Relaxed crystal structures

GaGe2As (Pmn21), relaxed in r2SCAN:
{"group": "Pmn2_1", "cell": {"a": 4.01, "b": 8.037, "c": 5.681}, "sites": [["Ga", "2a", 0, 0.8706, 0], ["As", "2a", 0, 0.1233, 0.7528], ["Ge", "2a", 0, 0.3795, -0.0115], ["Ge", "2a", 0, 0.6282, 0.7377]]}

Ge13Si4 (P3m1), no spin, relaxed in r2SCAN:
{"group": "P3m1", "cell": {"a": 8.087, "c": 6.601}, "sites": [["Si", "3d", 0.168, 0.832, 0], ["Si", "1c", "2/3", "1/3", 0.0012], ["Ge", "3d", 0.1699, 0.8301, 0.3723], ["Ge", "1c", "2/3", "1/3", 0.3685], ["Ge", "3d", 0.8326, 0.1674, 0.4972], ["Ge", "1b", "1/3", "2/3", 0.509], ["Ge", "3d", 0.8311, 0.1689, 0.8779], ["Ge", "1b", "1/3", "2/3", 0.8811], ["Ge", "1a", 0, 0, 0.1588]]}

Ge7Si (R3m), relaxed in r2SCAN:
{"group": "R3m", "cell": {"a": 3.988, "c": 39.088}, "sites": [["Si", "3a", 0, 0, 0], ["Ge", "3a", 0, 0, 0.0614], ["Ge", "3a", 0, 0, 0.2506], ["Ge", "3a", 0, 0, 0.3136], ["Ge", "3a", 0, 0, 0.5], ["Ge", "3a", 0, 0, 0.5628], ["Ge", "3a", 0, 0, 0.7494], ["Ge", "3a", 0, 0, 0.8121]]}

SnGe7 (P-43m), relaxed in r2SCAN:
{"group": "P-43m", "cell": {"a": 5.795}, "sites": [["Sn", "1a", 0, 0, 0], ["Ge", "3c", 0, 0.5, 0.5], ["Ge", "4e", 0.2584, 0.2584, 0.2584]]}

GeSi (P-6m2), relaxed in r2SCAN:
{"group": "P-6m2", "cell": {"a": 3.91, "c": 12.93}, "sites": [["Si", "2h", "1/3", "2/3", 0.092], ["Si", "2i", "2/3", "1/3", 0.1513], ["Ge", "2i", "2/3", "1/3", 0.3381], ["Ge", "2h", "1/3", "2/3", 0.4051]]}

GeSi2 (P-6m2), relaxed in r2SCAN:
{"group": "P-6m2", "cell": {"a": 3.883, "c": 19.27}, "sites": [["Si", "2h", "1/3", "2/3", 0.0616], ["Si", "2i", "2/3", "1/3", 0.1023], ["Si", "2i", "2/3", "1/3", 0.2256], ["Si", "2h", "1/3", "2/3", 0.2658], ["Ge", "2h", "1/3", "2/3", 0.3909], ["Ge", "2i", "2/3", "1/3", 0.4364]]}

GeSi (I-4m2), relaxed in r2SCAN:
{"group": "I-4m2", "cell": {"a": 3.927, "c": 27.763}, "sites": [["Si", "2a", 0, 0, 0], ["Si", "4f", 0, 0.5, 0.0483], ["Si", "4e", 0, 0, 0.4036], ["Ge", "4f", 0, 0.5, 0.8537], ["Ge", "4e", 0, 0, 0.1982], ["Ge", "2c", 0, 0.5, 0.25]]}
